Relaxed structures: Nb6FeRh

In Nb6FeRh, one Rh atom in 4 was replaced by Ru, Ag or Pt. All runs used one cell of 32 atoms, in which the atoms and the lattice relaxed.

Ru substituting for Rh in Nb6FeRh (Pm-3), 1 in 4, relaxed in r2SCAN:
{"group": "Im-3", "cell": {"a": 10.205}, "sites": [["Fe", "8c", 0.25, 0.25, 0.25], ["Nb", "24g", 0, 0.2491, 0.1263], ["Nb", "24g", 0, 0.2502, 0.3738], ["Rh", "6b", 0, 0, 0.5], ["Ru", "2a", 0, 0, 0]]}

Ru substituting for Rh in Nb6FeRh (Pm-3), 1 in 4, relaxed in PBEsol:
{"group": "Im-3", "cell": {"a": 10.13}, "sites": [["Fe", "8c", 0.25, 0.25, 0.25], ["Nb", "24g", 0, 0.2492, 0.1263], ["Nb", "24g", 0, 0.2503, 0.3737], ["Rh", "6b", 0, 0, 0.5], ["Ru", "2a", 0, 0, 0]]}

Ru substituting for Rh in Nb6FeRh (Pm-3), 1 in 4, relaxed in r2SCAN+rVV10:
{"group": "Im-3", "cell": {"a": 10.179}, "sites": [["Fe", "8c", 0.25, 0.25, 0.25], ["Nb", "24g", 0, 0.2492, 0.1263], ["Nb", "24g", 0, 0.2502, 0.3738], ["Rh", "6b", 0, 0, 0.5], ["Ru", "2a", 0, 0, 0]]}

Ru substituting for Rh in Nb6FeRh (Pm-3), 1 in 4, relaxed in HSE06:
{"group": "Im-3", "cell": {"a": 10.154}, "sites": [["Fe", "8c", 0.25, 0.25, 0.25], ["Nb", "24g", 0, 0.249, 0.1261], ["Nb", "24g", 0, 0.2501, 0.3741], ["Rh", "6b", 0, 0, 0.5], ["Ru", "2a", 0, 0, 0]]}

Ag substituting for Rh in Nb6FeRh (Pm-3), 1 in 4, relaxed in r2SCAN:
{"group": "Im-3", "cell": {"a": 10.228}, "sites": [["Ag", "2a", 0, 0, 0], ["Fe", "8c", 0.25, 0.25, 0.25], ["Nb", "24g", 0, 0.2499, 0.3735], ["Nb", "24g", 0, 0.2538, 0.1272], ["Rh", "6b", 0, 0, 0.5]]}

Ag substituting for Rh in Nb6FeRh (Pm-3), 1 in 4, relaxed in PBEsol:
{"group": "Im-3", "cell": {"a": 10.151}, "sites": [["Ag", "2a", 0, 0, 0], ["Fe", "8c", 0.25, 0.25, 0.25], ["Nb", "24g", 0, 0.2497, 0.3734], ["Nb", "24g", 0, 0.2537, 0.1273], ["Rh", "6b", 0, 0, 0.5]]}

Ag substituting for Rh in Nb6FeRh (Pm-3), 1 in 4, relaxed in r2SCAN+rVV10:
{"group": "Im-3", "cell": {"a": 10.201}, "sites": [["Ag", "2a", 0, 0, 0], ["Fe", "8c", 0.25, 0.25, 0.25], ["Nb", "24g", 0, 0.2498, 0.3735], ["Nb", "24g", 0, 0.2536, 0.1272], ["Rh", "6b", 0, 0, 0.5]]}

Ag substituting for Rh in Nb6FeRh (Pm-3), 1 in 4, relaxed in HSE06:
{"group": "Im-3", "cell": {"a": 10.181}, "sites": [["Ag", "2a", 0, 0, 0], ["Fe", "8c", 0.25, 0.25, 0.25], ["Nb", "24g", 0, 0.25, 0.3737], ["Nb", "24g", 0, 0.254, 0.127], ["Rh", "6b", 0, 0, 0.5]]}

Pt substituting for Rh in Nb6FeRh (Pm-3), 1 in 4, relaxed in r2SCAN:
{"group": "Im-3", "cell": {"a": 10.215}, "sites": [["Fe", "8c", 0.25, 0.25, 0.25], ["Nb", "24g", 0, 0.2498, 0.3736], ["Nb", "24g", 0, 0.2511, 0.1266], ["Pt", "2a", 0, 0, 0], ["Rh", "6b", 0, 0, 0.5]]}

Pt substituting for Rh in Nb6FeRh (Pm-3), 1 in 4, relaxed in PBEsol:
{"group": "Im-3", "cell": {"a": 10.139}, "sites": [["Fe", "8c", 0.25, 0.25, 0.25], ["Nb", "24g", 0, 0.2498, 0.3736], ["Nb", "24g", 0, 0.2511, 0.1267], ["Pt", "2a", 0, 0, 0], ["Rh", "6b", 0, 0, 0.5]]}

Pt substituting for Rh in Nb6FeRh (Pm-3), 1 in 4, relaxed in r2SCAN+rVV10:
{"group": "Im-3", "cell": {"a": 10.188}, "sites": [["Fe", "8c", 0.25, 0.25, 0.25], ["Nb", "24g", 0, 0.2498, 0.3736], ["Nb", "24g", 0, 0.2511, 0.1266], ["Pt", "2a", 0, 0, 0], ["Rh", "6b", 0, 0, 0.5]]}

Pt substituting for Rh in Nb6FeRh (Pm-3), 1 in 4, relaxed in HSE06:
{"group": "Im-3", "cell": {"a": 10.166}, "sites": [["Fe", "8c", 0.25, 0.25, 0.25], ["Nb", "24g", 0, 0.2499, 0.3738], ["Nb", "24g", 0, 0.2512, 0.1264], ["Pt", "2a", 0, 0, 0], ["Rh", "6b", 0, 0, 0.5]]}
